Relaxed structures: In0.8125Ga0.1875As0.6875P0.3125/In0.3125Al0.6875As0.8125P0.1875 on InP(001)

Each layer is strained to the substrate's lattice, and an alloy is one quasirandom cell.

Bulk In0.3125Al0.6875As0.8125P0.1875, strained in its (001) plane (11 Al, 13 As, 5 In and 3 P atoms), relaxed in r2SCAN+rVV10:
32
Lattice="8.3226 0 0 0 8.3226 0 0 0 11.2262" pbc="T T T"
Al 4.125 0.001 0.626
In 4.124 4.158 0.628
In 0.034 0.011 0.72
In 0.039 4.147 0.712
As 6.119 8.23 2.088
As 2.207 0.019 2.205
As 6.219 4.254 2.179
As 2.11 4.146 2.297
Al 2.148 2.064 3.609
In 6.182 2.06 3.6
Al 2.108 6.261 3.579
Al 6.215 6.263 3.57
As 0 6.255 4.94
As 0.108 2.073 4.993
P 4.052 2.08 5.023
As 4.162 6.243 4.971
Al 0.031 0.004 6.331
Al 4.128 0.046 6.285
Al 4.131 4.116 6.29
Al 0.033 4.159 6.339
As 6.223 0.108 7.591
As 6.213 4.053 7.621
As 2.117 4.165 7.732
As 2.101 8.318 7.703
Al 2.14 2.061 9.085
Al 6.176 2.061 9.081
Al 2.15 6.26 9.075
In 6.171 6.259 9.06
As 8.319 2.076 10.345
P 4.156 1.981 10.437
As 0.105 6.242 10.405
P 4.048 6.343 10.498

A superlattice of the two layers (15 Al, 38 As, 5 Ga, 28 In and 10 P atoms), relaxed in r2SCAN:
96
Lattice="8.3226 0 0 0 8.3226 0 0 0 34.8419" pbc="T T T"
In 4.152 0.006 0.722
In 0.026 4.203 0.737
In 8.309 8.281 0.727
Ga 4.11 4.16 0.764
P 2.167 4.168 2.146
As 6.141 4.245 2.206
As 2.072 0.003 2.253
As 6.229 8.23 2.289
In 6.229 2.092 3.727
In 2.093 2.153 3.717
In 2.103 6.179 3.694
Ga 6.205 6.226 3.695
As 8.221 6.233 5.111
As 4.251 6.245 5.175
As 4.165 2.071 5.3
As 8.317 2.077 5.277
In 8.274 4.213 6.749
In 4.204 4.199 6.78
In 4.149 8.277 6.823
In 8.32 8.258 6.794
As 2.067 4.178 8.25
P 2.072 8.295 8.289
As 6.252 4.27 8.376
As 6.236 8.202 8.41
In 2.059 2.056 9.768
In 6.27 2.099 9.81
In 2.09 6.255 9.805
Ga 6.232 6.207 9.866
P 4.247 6.144 11.224
P 8.233 6.227 11.164
P 0.006 2.093 11.269
As 4.164 2.187 11.336
In 8.272 8.289 12.644
In 0.013 4.197 12.71
Ga 4.157 4.251 12.696
In 4.21 8.25 12.67
P 2.203 4.198 14.061
As 2.075 8.314 14.123
As 6.133 4.268 14.195
As 6.248 8.229 14.278
In 2.144 2.143 15.589
In 2.114 6.204 15.617
In 6.198 2.102 15.692
Ga 6.212 6.235 15.689
As 0.038 2.118 17.132
As 8.253 6.208 17.052
As 4.231 6.337 17.158
As 4.139 1.993 17.285
In 0.027 8.299 18.623
In 0.015 4.188 18.692
In 4.161 4.206 18.678
Al 4.158 8.284 18.666
As 6.163 8.223 20.091
As 6.245 4.257 20.22
As 2.181 8.3 20.159
As 2.093 4.177 20.27
Al 2.141 2.059 21.544
In 6.203 2.05 21.596
Al 2.097 6.26 21.577
Al 6.236 6.269 21.581
As 4.163 6.246 22.945
As 0.007 6.256 22.943
As 0.129 2.07 22.967
P 4.042 2.077 22.969
Al 4.125 0.05 24.241
Al 4.128 4.11 24.247
Al 0.039 0.009 24.302
Al 0.041 4.153 24.309
As 6.223 0.112 25.537
As 6.215 4.051 25.575
As 2.119 4.164 25.693
As 2.105 8.32 25.657
Al 2.14 2.056 27.028
Al 6.178 2.057 27.024
Al 2.148 6.266 27.022
In 6.18 6.264 27.006
As 8.321 2.057 28.284
P 4.156 1.975 28.357
As 0.11 6.26 28.361
P 4.048 6.35 28.427
Al 4.124 0.008 29.773
In 4.114 4.153 29.754
In 0.04 0.02 29.926
In 0.048 4.136 29.852
As 6.211 4.252 31.277
As 6.091 8.241 31.254
As 2.243 0.042 31.384
As 2.117 4.128 31.429
In 6.138 2.095 32.733
Al 2.129 6.245 32.687
Al 6.183 6.236 32.68
Al 2.177 2.088 32.805
As 8.317 6.251 33.932
As 0.073 2.074 34.07
As 4.152 6.137 34.101
P 4.077 2.194 34.239
